Relaxed surfaces of Nb2O5 (Cmcm)

Miller indices refer to the conventional cell with roughly a = 3.8 Å, b = 10.1 Å, c = 10.4 Å. A slab's termination, or an adsorbate's site, needn't be the most stable one. Unless it was free, the lattice is the bulk crystal's, which may come from another functional.

A (010) slab (12 Nb and 30 O atoms), relaxed in r2SCAN:
42
Lattice="3.7986 0 0 0 10.4658 0 0 0 28.7757" pbc="T T F"
O 0 5.245 6.711
O 0 10.454 6.711
O 0 2.616 7.996
Nb 0 0.722 8.229
Nb 0 4.51 8.229
O 1.899 0.438 8.796
O 1.899 4.794 8.796
O 1.899 7.849 9.953
O 0 5.779 10.062
O 0 9.92 10.062
Nb 1.899 6.041 10.571
Nb 1.899 9.658 10.571
O 1.899 1.158 11.448
O 1.899 4.075 11.448
O 1.899 6.377 12.348
O 1.899 9.322 12.348
Nb 1.899 0.801 13.216
Nb 1.899 4.432 13.216
O 0 0.468 13.677
O 0 4.765 13.677
O 1.899 2.616 13.821
O 0 7.849 14.955
O 1.899 5.701 15.099
O 1.899 9.998 15.099
Nb 0 6.033 15.56
Nb 0 9.665 15.56
O 0 1.144 16.428
O 0 4.089 16.428
O 0 6.391 17.328
O 0 9.308 17.328
Nb 0 0.808 18.204
Nb 0 4.425 18.204
O 1.899 0.546 18.713
O 1.899 4.687 18.713
O 0 2.616 18.823
O 0 5.671 19.98
O 0 10.027 19.98
Nb 1.899 5.955 20.546
Nb 1.899 9.743 20.546
O 1.899 7.849 20.78
O 1.899 0.012 22.064
O 1.899 5.221 22.064

A (021) slab (12 Nb and 30 O atoms), relaxed in r2SCAN:
42
Lattice="3.7986 0 0 1.8993 11.5829 0 0 0 28.0474" pbc="T T F"
O 1.899 10.448 7.418
O 3.799 5.126 8.13
O 1.899 7.164 8.611
Nb 1.899 5.113 8.668
O 1.899 3.17 8.832
Nb 1.899 10.97 9.028
O 3.799 11.577 9.153
O 3.799 1.4 9.914
Nb 1.899 1.889 10.201
O 1.899 9.44 10.166
O 1.899 5.445 10.428
Nb 1.899 7.566 10.395
O 3.799 7.472 10.942
O 1.899 2.916 11.691
O 1.899 0.434 11.845
O 1.899 7.302 12.622
O 3.799 9.35 13.109
Nb 3.799 7.191 13.205
Nb 1.899 1.508 13.279
O 3.799 5.31 13.429
O 3.799 1.989 13.567
O 1.899 3.44 14.48
O 1.899 0.119 14.619
Nb 3.799 3.921 14.769
Nb 3.799 9.821 14.843
O 3.799 7.662 14.938
O 1.899 9.71 15.425
O 3.799 4.995 16.203
O 3.799 2.514 16.356
O 3.799 9.54 17.106
O 1.899 11.567 17.619
Nb 1.899 9.446 17.653
Nb 3.799 3.54 17.846
O 1.899 7.572 17.881
O 1.899 4.03 18.133
O 3.799 5.435 18.894
Nb 1.899 6.042 19.02
O 3.799 2.259 19.215
Nb 3.799 0.316 19.38
O 1.899 9.848 19.437
O 1.899 0.303 19.918
O 1.899 6.564 20.629

A (041) slab (20 Nb and 50 O atoms), relaxed in r2SCAN:
70
Lattice="3.7986 0 0 1.8993 21.5119 0 0 0 27.6672" pbc="T T F"
O 3.799 0.095 7.374
O 3.799 19.539 7.637
O 1.899 5.653 7.817
Nb 3.799 21.448 7.894
O 1.899 2 8.22
O 1.899 17.561 8.337
Nb 3.799 17.971 8.715
Nb 1.899 5.734 9.508
O 3.799 21.48 9.687
O 3.799 6.288 9.792
O 1.899 11.569 9.875
Nb 1.899 2.067 10.031
O 3.799 16.28 9.994
O 3.799 9.498 10.147
O 1.899 3.957 10.192
O 3.799 18.761 10.328
Nb 3.799 11.426 10.4
O 3.799 1.882 10.573
O 3.799 13.483 10.722
O 1.899 7.518 10.805
Nb 3.799 7.937 11.195
Nb 3.799 17.078 11.609
O 1.899 17.484 11.982
O 1.899 1.405 12.205
O 3.799 11.437 12.178
O 3.799 6.181 12.505
Nb 3.799 13.584 12.532
O 1.899 20.811 12.547
Nb 3.799 1.196 12.745
O 3.799 15.463 12.676
O 3.799 8.636 12.863
O 1.899 13.329 13.045
O 3.799 3.309 13.122
O 3.799 18.738 13.142
Nb 1.899 19.165 13.534
Nb 3.799 6.927 14.133
O 3.799 1.271 14.545
O 1.899 7.354 14.525
O 3.799 12.763 14.623
O 1.899 17.455 14.804
Nb 3.799 3.384 14.922
O 1.899 10.629 14.991
O 3.799 5.281 15.12
Nb 1.899 12.508 15.135
O 1.899 19.91 15.162
O 1.899 3.174 15.462
O 1.899 14.655 15.489
O 3.799 8.608 15.686
Nb 1.899 9.014 16.058
Nb 1.899 18.154 16.472
O 1.899 12.609 16.946
O 3.799 18.574 16.862
O 3.799 2.697 17.094
O 1.899 7.331 17.339
Nb 1.899 14.666 17.267
O 1.899 0.623 17.475
O 1.899 16.594 17.52
Nb 1.899 2.513 17.636
O 1.899 9.812 17.673
O 3.799 14.523 17.793
O 1.899 19.804 17.875
O 1.899 4.612 17.98
Nb 3.799 20.358 18.159
Nb 1.899 8.12 18.952
O 3.799 8.53 19.33
O 1.899 2.58 19.447
Nb 1.899 4.644 19.773
O 3.799 20.438 19.85
O 1.899 6.553 20.031
O 3.799 4.485 20.294
